Relaxed structures from a DFT study of one Y atom on free-standing monolayer 1H-MoS2 with one Mo vacancy

They can include metastable forms and reference structures, such as a clean host or a free molecule. Learned potentials proposed many of the starting structures, and made any amorphous part.

A slab (Mo26S54Y, net moment 1 μB), relaxed in r2SCAN+rVV10:
81
Lattice="14.2758 8.2421 0 -14.2758 8.2421 0 0 0 17" pbc="T T F"
S 0.003 1.994 6.119
S -4.74 4.56 6.18
S -1.582 4.636 6.177
S 1.592 4.623 6.181
S 4.747 4.572 6.182
S -9.51 7.311 6.235
S -6.326 7.314 6.185
S -3.158 7.348 6.194
S 6.319 7.324 6.187
S 9.485 7.295 6.237
S 0.002 7.369 6.199
S 3.155 7.355 6.192
S -11.122 10.039 6.211
S 11.161 10.008 6.227
S -7.929 10.063 6.192
S -4.749 10.082 6.211
S 4.744 10.095 6.213
S 7.938 10.069 6.193
S -6.348 12.813 6.209
S 6.341 12.819 6.209
S -1.568 10.113 6.26
S 1.567 10.119 6.259
S -3.149 12.834 6.306
S 3.135 12.851 6.302
S -0.009 12.89 6.398
S -12.774 7.38 6.528
S 12.74 7.356 6.568
Mo -4.738 2.736 7.743
Mo 4.757 2.745 7.746
Mo -1.51 2.804 7.722
Mo 1.584 2.786 7.73
Mo -6.322 5.481 7.745
Mo -3.172 5.509 7.74
Mo 0.002 5.535 7.741
Mo 3.173 5.519 7.741
Mo 6.322 5.488 7.746
Mo -9.485 5.486 7.807
Mo 9.47 5.472 7.813
Mo -11.042 8.24 7.824
Mo -7.894 8.232 7.755
Mo -4.752 8.237 7.751
Mo -1.584 8.249 7.776
Mo 4.745 8.248 7.751
Mo 7.886 8.24 7.758
Mo 11.023 8.176 7.827
Mo 1.585 8.254 7.776
Mo -6.357 10.979 7.76
Mo -3.196 10.97 7.813
Mo 3.188 10.987 7.813
Mo 6.358 10.986 7.759
Mo -0.001 10.977 7.864
Mo 1.629 13.727 7.946
Mo -1.65 13.694 7.963
S -0.002 1.847 9.223
S -3.125 1.845 9.287
S 3.169 1.877 9.31
S -7.878 4.563 9.325
S -4.737 4.564 9.298
S -1.579 4.615 9.293
S 1.588 4.61 9.292
S 4.743 4.578 9.298
S 7.867 4.554 9.33
S -9.413 7.325 9.348
S -6.315 7.306 9.306
S -3.177 7.317 9.311
S 0.001 7.33 9.326
S 3.174 7.325 9.314
S 6.306 7.316 9.307
S -4.797 10.04 9.331
S -7.937 10.067 9.307
S 4.791 10.055 9.33
S 7.947 10.076 9.307
S 9.381 7.309 9.355
S -1.617 10.03 9.37
S 1.617 10.036 9.37
S -3.289 12.739 9.419
S 3.267 12.77 9.41
S 0.002 12.733 9.494
S -12.39 7.34 9.585
S 12.322 7.279 9.632
Y 0 14.88 10.881

A slab (Mo26S54Y, net moment 1 μB), relaxed in r2SCAN+rVV10:
81
Lattice="14.2758 8.2421 0 -14.2758 8.2421 0 0 0 17" pbc="T T F"
S -7.927 4.576 6.228
S -4.745 4.561 6.234
S 4.743 4.561 6.234
S 7.925 4.576 6.228
S -6.344 7.317 6.214
S -3.166 7.333 6.214
S -0.001 7.332 6.228
S 3.164 7.333 6.214
S 6.342 7.317 6.214
S -7.955 10.07 6.234
S -4.769 10.076 6.214
S -1.579 10.095 6.235
S 1.577 10.095 6.235
S 4.767 10.076 6.214
S 7.953 10.07 6.235
S -3.125 1.803 6.318
S 3.123 1.803 6.318
S -1.583 4.572 6.271
S 1.581 4.572 6.271
S -9.526 7.326 6.271
S 9.524 7.326 6.271
S -3.17 12.828 6.271
S 3.168 12.827 6.271
S -0.001 12.877 6.318
S -0.001 1.778 6.506
S -12.736 7.353 6.506
S 12.735 7.353 6.507
Mo -4.758 2.746 7.816
Mo 4.755 2.746 7.816
Mo -9.49 5.478 7.814
Mo -6.334 5.488 7.779
Mo -3.181 5.521 7.792
Mo -0.001 5.528 7.814
Mo 3.179 5.521 7.792
Mo 6.332 5.488 7.779
Mo 9.487 5.478 7.814
Mo -7.905 8.235 7.792
Mo -4.76 8.242 7.766
Mo 4.758 8.242 7.766
Mo 7.903 8.235 7.792
Mo -1.588 8.255 7.779
Mo 1.586 8.255 7.779
Mo -6.357 10.982 7.779
Mo -3.193 10.969 7.792
Mo -0.001 10.992 7.816
Mo 3.191 10.969 7.792
Mo 6.355 10.982 7.779
Mo -1.597 2.814 7.887
Mo 1.595 2.814 7.887
Mo -11.042 8.217 7.887
Mo 11.04 8.217 7.887
Mo -1.64 13.695 7.887
Mo 1.638 13.695 7.887
S -7.898 4.559 9.348
S 7.896 4.559 9.348
S -6.318 7.318 9.335
S 6.316 7.318 9.335
S -3.18 7.354 9.335
S -0.001 7.365 9.348
S 3.178 7.354 9.335
S -4.78 10.054 9.335
S 4.778 10.054 9.335
S -3.199 1.846 9.403
S 3.197 1.846 9.403
S -4.762 4.593 9.35
S 4.76 4.593 9.35
S -1.616 4.684 9.385
S 1.614 4.684 9.385
S -9.413 7.298 9.385
S 9.411 7.299 9.386
S -7.918 10.068 9.35
S -1.599 10.064 9.35
S 1.597 10.064 9.35
S 7.916 10.068 9.35
S -3.25 12.743 9.386
S 3.248 12.743 9.385
S -0.001 12.791 9.403
S -0.001 2.178 9.63
S -12.391 7.153 9.63
S 12.389 7.153 9.631
Y -0.001 0 10.786

A slab (Mo26S54Y, net moment 1 μB), relaxed in r2SCAN+rVV10:
81
Lattice="14.2758 8.2421 0 -14.2758 8.2421 0 0 0 17" pbc="T T F"
S -0.001 2.069 6.902
S -7.889 4.556 6.937
S -4.743 4.574 6.94
S 4.744 4.577 6.941
S 7.887 4.554 6.938
S -1.601 4.678 6.933
S 1.604 4.673 6.936
S -12.485 7.208 6.902
S 12.468 7.199 6.898
S -9.426 7.295 6.937
S -6.317 7.31 6.937
S 6.316 7.312 6.938
S 9.417 7.288 6.932
S -3.172 7.356 6.937
S 0 7.375 6.936
S 3.172 7.359 6.936
S -7.94 10.063 6.941
S -4.786 10.056 6.938
S -1.588 10.088 6.942
S 1.589 10.09 6.939
S 4.784 10.06 6.937
S 7.943 10.066 6.942
S -3.256 12.753 6.932
S 3.251 12.76 6.933
S 3.16 1.824 6.962
S 11.124 10.055 6.969
S -0.007 12.849 6.968
Mo -4.747 2.744 8.501
Mo 4.75 2.743 8.499
Mo -1.589 2.881 8.5
Mo 1.601 2.868 8.499
Mo -9.458 5.462 8.5
Mo -6.319 5.482 8.501
Mo -3.182 5.537 8.5
Mo 3.183 5.542 8.499
Mo 6.319 5.483 8.5
Mo 9.456 5.46 8.501
Mo 0.001 5.563 8.499
Mo -10.991 8.195 8.499
Mo -7.885 8.229 8.5
Mo -4.758 8.24 8.501
Mo 4.757 8.244 8.5
Mo 7.886 8.229 8.501
Mo 10.969 8.18 8.501
Y 14.261 8.234 8.499
Mo -1.589 8.268 8.5
Mo 1.588 8.271 8.499
Mo -6.368 10.974 8.5
Mo -3.207 10.957 8.501
Mo 0.002 11.002 8.499
Mo 3.204 10.961 8.5
Mo 6.366 10.975 8.5
Mo -1.708 13.652 8.5
Mo 1.701 13.668 8.499
S 3.159 1.824 10.036
S 11.124 10.055 10.032
S -0.006 12.849 10.03
S 0 2.069 10.096
S -7.89 4.556 10.064
S -4.743 4.574 10.061
S 4.743 4.576 10.059
S 7.887 4.554 10.064
S -1.6 4.678 10.066
S 1.604 4.673 10.062
S -12.485 7.207 10.096
S 12.469 7.199 10.102
S -9.427 7.295 10.062
S -6.318 7.31 10.064
S 6.315 7.312 10.064
S 9.417 7.288 10.07
S -3.172 7.355 10.064
S 0.001 7.374 10.063
S 3.171 7.359 10.063
S -7.941 10.063 10.059
S -4.786 10.056 10.064
S -1.587 10.088 10.058
S 1.589 10.09 10.06
S 4.783 10.06 10.063
S 7.943 10.066 10.059
S -3.255 12.754 10.07
S 3.251 12.76 10.066
